Relaxed structures: P6/mmm NbB2(10-11) on F-43m SiC(110)

2 cells of NbB2(10-11) on 2 of SiC(110), with [1-210] along [1-10]; the film is strained by +1.9% and −0.7% in the plane and +0.1% along its normal. The learned potential PET-MAD placed the film on the substrate, for up to three pairs of terminations. DFT then relaxed up to 6 Å on each side of the interface, with the rest of the substrate held and the rest of the film rigid, and the same atoms of each slab alone.

The interface (24 B, 24 C, 12 Nb and 24 Si atoms), relaxed in r2SCAN+rVV10:
84
Lattice="3.0762 0 0 0 8.7007 0 0 0 43.2" pbc="T T F"
C 3.074 1.129 6.731
C 3.074 5.479 6.731
Si 1.534 1.952 6.969
Si 1.534 6.303 6.969
Si 3.075 0.003 8.2
C 1.536 3.291 8.238
Si 3.075 4.353 8.2
C 1.536 7.641 8.238
C 3.075 1.085 9.782
Si 1.537 2.173 9.809
C 3.075 5.435 9.782
Si 1.537 6.523 9.809
Si 3.075 0.003 11.323
C 1.536 3.267 11.327
Si 3.075 4.353 11.323
C 1.536 7.617 11.327
C 0 1.088 12.862
Si 1.538 2.175 12.862
C 0 5.438 12.862
Si 1.538 6.526 12.862
Si 0 0 14.4
C 1.538 3.263 14.4
Si 0 4.35 14.4
C 1.538 7.613 14.4
C 0 1.088 15.938
Si 1.538 2.175 15.938
C 0 5.438 15.938
Si 1.538 6.526 15.938
Si 0 0 17.476
C 1.538 3.263 17.476
Si 0 4.35 17.476
C 1.538 7.613 17.476
C 3.076 1.086 19.016
Si 1.535 2.173 19.016
C 0.001 5.437 19.015
Si 1.542 6.524 19.016
C 1.523 3.258 20.552
Si 3.06 4.341 20.55
C 1.554 7.608 20.552
Si 0.016 8.692 20.55
C 0.009 1.1 22.082
Si 1.582 2.169 22.103
C 3.067 5.45 22.082
Si 1.494 6.519 22.103
Si 0.266 4.291 23.535
Si 2.811 8.641 23.535
C 1.799 3.279 23.551
C 1.278 7.629 23.551
B 2.397 0.717 25.459
B 0.68 5.067 25.459
Nb 2.25 3.104 25.798
Nb 0.827 7.455 25.798
B 0.829 1.256 26.028
B 2.248 5.607 26.027
B 0.77 2.392 27.496
B 2.307 6.743 27.496
Nb 2.34 0.493 27.832
Nb 0.738 4.843 27.832
B 2.307 2.958 28.195
B 0.77 7.308 28.195
B 2.305 4.115 29.58
B 0.773 8.465 29.58
Nb 0.786 2.208 29.943
Nb 2.292 6.559 29.943
B 2.308 0.332 30.282
B 0.77 4.682 30.282
B 2.308 1.48 31.676
B 0.77 5.83 31.676
Nb 2.308 3.92 32.023
Nb 0.769 8.271 32.023
B 0.769 2.025 32.371
B 2.307 6.375 32.371
B 0.768 3.17 33.769
B 2.306 7.52 33.769
Nb 2.308 1.269 34.1
Nb 0.77 5.62 34.1
B 2.306 3.749 34.46
B 0.768 8.1 34.46
B 0.77 0.522 36.069
Nb 0.77 2.977 36.098
B 2.308 4.872 36.069
Nb 2.308 7.328 36.098
B 2.308 1.163 36.482
B 0.77 5.513 36.482

The strained slab of P6/mmm NbB2(10-11) alone (24 B and 12 Nb atoms), relaxed in r2SCAN+rVV10:
36
Lattice="3.0762 0 0 0 8.7007 0 0 0 25.6" pbc="T T F"
B 2.307 0.527 7.301
B 0.769 4.878 7.301
B 0.769 1.144 7.681
Nb 2.307 3.025 7.701
B 2.307 5.494 7.681
Nb 0.769 7.376 7.701
B 0.769 2.273 9.322
B 2.307 6.623 9.322
Nb 2.307 0.401 9.697
Nb 0.769 4.751 9.697
B 2.307 2.862 10.014
B 0.769 7.212 10.014
B 2.308 4.028 11.402
B 0.769 8.379 11.402
Nb 0.769 2.144 11.766
Nb 2.307 6.495 11.766
B 2.308 0.241 12.103
B 0.77 4.592 12.103
B 2.307 1.39 13.497
B 0.769 5.74 13.497
Nb 2.307 3.83 13.844
Nb 0.769 8.18 13.844
B 0.769 1.935 14.192
B 2.307 6.285 14.192
B 0.768 3.079 15.589
B 2.306 7.43 15.589
Nb 2.307 1.179 15.921
Nb 0.769 5.529 15.921
B 2.306 3.659 16.28
B 0.768 8.009 16.28
B 0.77 0.431 17.89
Nb 0.77 2.887 17.919
B 2.308 4.782 17.89
Nb 2.308 7.237 17.919
B 2.308 1.072 18.303
B 0.77 5.423 18.303
